Relaxed structures from a DFT study of these cases:
- bulk tetragonal (P4mm) KNbO3; stress-free
- bulk fcc Pd; stress-free
- a shorted capacitor of tetragonal (P4mm) KNbO3 (001) between Pd(001) electrodes; 17 cation planes thick, ending in NbO2, fcc Pd strained to fit the film, abrupt single-domain model

They can include metastable forms, forms that only their symmetry keeps from distorting, and reference structures, such as a clean host or a free molecule. Many lattices were held, and may come from another functional. Learned potentials proposed many of the starting structures, and made any amorphous part.

A periodic stack of film and electrode (8 K, 9 Nb, 26 O and 10 Pd atoms), relaxed in r2SCAN+rVV10 with its third lattice vector free:
53
Lattice="3.9696 0 0 0 3.9696 0 0 0 44.1989" pbc="T T T"
K 0 0 -0.003
O 1.985 0 1.933
O 0 1.985 1.933
Nb 1.985 1.985 2.067
O 1.985 1.985 3.944
K 0 0 4.029
O 1.985 0 5.975
O 0 1.985 5.975
Nb 1.985 1.985 6.109
O 1.985 1.985 7.987
K 0 0 8.069
O 1.985 0 10.019
O 0 1.985 10.019
Nb 1.985 1.985 10.152
O 1.985 1.985 12.031
K 0 0 12.109
O 1.985 0 14.061
O 0 1.985 14.061
Nb 1.985 1.985 14.192
O 1.985 1.985 16.072
K 0 0 16.15
O 1.985 0 18.099
O 0 1.985 18.099
Nb 1.985 1.985 18.225
O 1.985 1.985 20.11
K 0 0 20.185
O 1.985 0 22.134
O 0 1.985 22.134
Nb 1.985 1.985 22.249
O 1.985 1.985 24.146
K 0 0 24.206
O 1.985 0 26.161
O 0 1.985 26.161
Nb 1.985 1.985 26.252
K 0 0 28.194
O 1.985 1.985 28.17
O 1.985 0 30.097
O 0 1.985 30.097
Nb 1.985 1.985 30.221
Pd 1.985 0 32.289
Pd 0 1.985 32.289
Pd 0 0 34.241
Pd 1.985 1.985 34.234
Pd 1.985 0 36.132
Pd 0 1.985 36.132
Pd 0 0 38.019
Pd 1.985 1.985 38.021
Pd 1.985 0 39.965
Pd 0 1.985 39.965
O 1.985 0 42.157
O 0 1.985 42.157
Nb 1.985 1.985 42.218
O 1.985 1.985 44.101
